Relaxed surfaces of HfTi2N3 (Cmcm)

Miller indices refer to the conventional cell with roughly a = 4.4 Å, b = 13.0 Å, c = 4.4 Å. A slab's termination, or an adsorbate's site, needn't be the most stable one. Unless it was free, the lattice is the bulk crystal's, which may come from another functional.

A (010) slab (4 Hf, 12 N and 8 Ti atoms), relaxed in r2SCAN:
24
Lattice="4.3447 0 0 0 4.3568 0 0 0 25.9169" pbc="T T F"
N 2.172 1.089 7.489
N 0 3.268 7.481
Hf 2.172 3.268 7.604
Ti 0 1.089 7.714
N 0 1.089 9.67
Ti 2.172 1.089 9.717
Ti 0 3.268 9.717
N 2.172 3.268 9.673
Hf 0 1.089 11.817
Ti 2.172 3.268 11.776
N 2.172 1.089 11.894
N 0 3.268 11.868
N 0 1.089 14.048
N 2.172 3.268 14.023
Ti 2.172 1.089 14.141
Hf 0 3.268 14.1
Ti 0 1.089 16.2
N 2.172 1.089 16.244
N 0 3.268 16.247
Ti 2.172 3.268 16.2
Ti 0 3.268 18.203
Hf 2.172 1.089 18.313
N 0 1.089 18.436
N 2.172 3.268 18.428

A (001) slab (6 Hf, 18 N and 12 Ti atoms), relaxed in r2SCAN:
36
Lattice="4.3447 0 0 -2.1723 6.5371 0 0 0 25.8921" pbc="T T F"
Hf 0 1.115 7.547
N 2.172 1.096 7.458
N 0 3.3 7.482
N 2.172 5.422 7.462
Ti 2.172 3.304 7.695
Ti 0 5.366 7.685
N 0 1.107 9.63
Ti 2.172 1.164 9.7
N 2.172 3.239 9.696
Ti 0 3.28 9.707
Hf 2.172 5.406 9.709
N 0 5.474 9.691
Hf 0 1.147 11.842
Ti 2.172 3.278 11.796
Ti 0 5.362 11.818
N 2.172 1.085 11.886
N 0 3.295 11.897
N 2.172 5.442 11.884
N 0 1.095 14.008
N 2.172 3.242 13.995
N 0 5.452 14.006
Ti 2.172 1.176 14.074
Ti 0 3.259 14.096
Hf 2.172 5.39 14.05
Hf 0 1.131 16.183
N 2.172 1.063 16.201
N 0 3.298 16.196
Ti 2.172 3.257 16.185
Ti 0 5.373 16.192
N 2.172 5.43 16.262
Ti 2.172 1.171 18.207
Ti 0 3.233 18.197
Hf 2.172 5.422 18.345
N 0 1.115 18.43
N 2.172 3.238 18.411
N 0 5.441 18.434

A (100) slab (10 Hf, 30 N and 20 Ti atoms), relaxed in r2SCAN:
60
Lattice="4.3568 0 0 0 13.0742 0 0 0 23.6894" pbc="T T F"
N 1.089 1.116 7.422
N 3.268 11.959 7.422
N 3.268 3.328 7.466
N 1.089 5.456 7.46
N 3.268 7.618 7.46
N 1.089 9.746 7.466
Hf 3.268 1.16 7.559
Ti 3.268 5.43 7.639
Ti 1.089 7.644 7.639
Hf 1.089 11.914 7.559
Ti 1.089 3.336 7.667
Ti 3.268 9.739 7.667
N 3.268 1.082 9.634
N 1.089 11.992 9.634
Ti 1.089 1.183 9.652
N 1.089 3.247 9.708
Ti 3.268 3.287 9.67
Hf 1.089 5.402 9.692
N 3.268 5.441 9.693
N 1.089 7.633 9.693
Hf 3.268 7.672 9.692
Ti 1.089 9.787 9.67
N 3.268 9.827 9.708
Ti 3.268 11.892 9.652
N 1.089 1.094 11.845
Hf 3.268 1.133 11.845
Ti 1.089 3.247 11.845
N 3.268 3.286 11.845
Ti 3.268 5.352 11.845
N 1.089 5.455 11.845
N 3.268 7.619 11.845
Ti 1.089 7.722 11.845
N 1.089 9.789 11.845
Ti 3.268 9.827 11.845
Hf 1.089 11.941 11.845
N 3.268 11.98 11.845
Ti 1.089 1.183 14.037
N 1.089 3.247 13.981
Ti 3.268 3.287 14.02
Hf 1.089 5.402 13.997
N 3.268 5.441 13.997
N 1.089 7.633 13.997
Hf 3.268 7.672 13.997
Ti 1.089 9.787 14.02
N 3.268 9.827 13.981
Ti 3.268 11.892 14.037
N 3.268 1.082 14.055
N 1.089 11.992 14.055
Ti 1.089 3.336 16.023
Ti 3.268 9.739 16.023
Hf 3.268 1.16 16.131
Ti 3.268 5.43 16.051
Ti 1.089 7.644 16.051
Hf 1.089 11.914 16.131
N 3.268 3.328 16.223
N 1.089 5.456 16.229
N 3.268 7.618 16.229
N 1.089 9.746 16.223
N 1.089 1.116 16.267
N 3.268 11.959 16.267
